Relaxed crystal structures

CdSnSbP (Cc), relaxed in r2SCAN:
{"group": "Cc", "cell": {"a": 8.843, "b": 8.853, "c": 7.468, "beta": 125.24}, "sites": [["Cd", "4a", 0, 0.148, 0], ["Sn", "4a", 0.0355, 0.388, 0.5012], ["Sb", "4a", 0.146, 0.1217, 0.7505], ["P", "4a", 0.1442, 0.3806, 0.2509]]}

CdSnSbP (I212121), relaxed in r2SCAN:
{"group": "I2_12_12_1", "cell": {"a": 6.292, "b": 6.162, "c": 12.354}, "sites": [["Cd", "4c", 0, 0.25, 0.3541], ["Sn", "4c", 0, 0.25, 0.867], ["P", "4a", 0.266, 0, 0.25], ["Sb", "4b", 0.25, 0.513, 0]]}

Mg2InSbN4 (Pc), relaxed in r2SCAN:
{"group": "Pn", "cell": {"a": 6.867, "b": 5.929, "c": 5.488, "beta": 90.13}, "sites": [["Sb", "2a", 0.125, 0.8329, 0], ["In", "2a", 0.3735, 0.3342, -0.0036], ["Mg", "2a", 0.6253, 0.8379, -0.0043], ["Mg", "2a", 0.8763, 0.3288, -0.004], ["N", "2a", 0.1299, 0.8308, 0.3634], ["N", "2a", 0.3845, 0.3301, 0.3933], ["N", "2a", 0.6195, 0.8507, 0.3785], ["N", "2a", 0.8658, 0.3196, 0.3788]]}

CdGa4Sb4S (I-4), relaxed in r2SCAN:
{"group": "I-4", "cell": {"a": 9.612, "c": 6.084}, "sites": [["Cd", "2a", 0, 0, 0], ["S", "2c", 0, 0.5, 0.25], ["Ga", "8g", 0.1903, 0.4055, 0.0145], ["Sb", "8g", 0.2121, 0.8957, 0.2609]]}
